Relaxed point defects in Rb5Ba3Sb3WO16 (P1)

Each is one defect in a periodic cell, named by the atoms that it adds and removes. Nearby atoms may have rearranged, and its site needn't be the most stable one. Unless it was free, the lattice is the bulk crystal's, which may come from another functional.

One O vacancy (Ba9O47Rb15Sb9W3), relaxed in r2SCAN:
83
Lattice="6.344 8.0581 -0.0068 12.7308 16.0736 10.8092 25.3348 8.0903 0.0681" pbc="T T T"
O 13.135 6.017 0.558
O 6.724 6.063 0.6
O 9.62 8.745 0.711
O 15.946 8.798 0.714
Rb 12.793 8.708 0.82
Rb 19.113 8.743 0.809
O 22.143 8.736 0.774
Sb 6.443 4.236 0.916
Sb 19.103 12.277 0.919
Rb 31.813 16.978 0.891
Sb 25.43 12.531 1.001
O 4.882 3.757 1.834
O 23.932 11.624 1.798
O 20.491 11.546 1.948
O 14.199 11.588 1.926
O 26.841 11.559 1.883
O 17.526 11.873 1.85
Rb 9.405 6.077 2.212
Rb 22.091 14.068 2.229
Rb 28.558 14.108 2.29
Ba 9.571 10.203 3.053
Ba 15.945 10.2 3.111
Ba 28.645 18.251 3.106
O 11.206 7.795 3.641
O 7.733 8.191 3.63
O 23.874 15.838 3.608
O 26.734 16.223 3.574
O 20.412 16.269 3.589
O 30.201 15.868 3.752
W 25.258 16.428 4.549
Rb 12.661 12.753 4.55
Rb 18.942 12.759 4.561
W 18.932 16.458 4.565
Rb 31.661 20.774 4.55
O 15.941 12.632 4.696
O 22.276 12.613 4.7
W 31.592 16.467 4.678
O 34.996 20.695 4.718
O 24.897 18.125 4.92
O 12.219 10.091 4.961
O 31.218 18.156 5.071
O 8.965 9.98 6.012
O 21.634 18.05 5.997
O 12.741 15.508 6.128
O 19.069 15.538 6.097
O 25.383 15.514 6.086
O 27.942 18.043 6.06
Sb 9.484 11.762 6.322
Rb 15.775 15.381 6.264
Rb 22.078 15.385 6.272
Rb 34.773 23.435 6.305
Sb 22.132 19.832 6.355
Sb 28.45 19.831 6.365
O 11.054 12.05 7.329
O 23.731 20.094 7.323
O 30.035 20.129 7.346
O 20.667 20.54 7.315
O 26.988 20.569 7.309
O 33.326 20.603 7.275
Ba 19.205 18.114 7.787
Ba 25.538 18.112 7.784
Ba 38.231 26.237 7.893
Ba 31.555 22.031 8.548
Ba 12.6 14.013 8.679
Ba 25.253 22.063 8.656
O 17.415 16.493 8.793
O 30.075 24.57 8.772
O 36.377 24.625 8.866
O 14.36 16.146 8.992
O 27.052 24.139 8.995
O 33.304 24.121 9.062
Sb 22.349 23.906 9.875
Sb 28.7 23.918 9.898
Sb 34.98 23.921 9.93
O 25.445 19.44 10.045
O 19.167 19.496 10.016
O 22.797 22.098 10.036
O 38.187 27.769 10.043
Rb 15.954 19.445 10.084
Rb 22.326 19.467 10.065
Rb 35.092 27.541 10.133
O 41.773 30.174 10.106
O 29.278 22.154 10.162
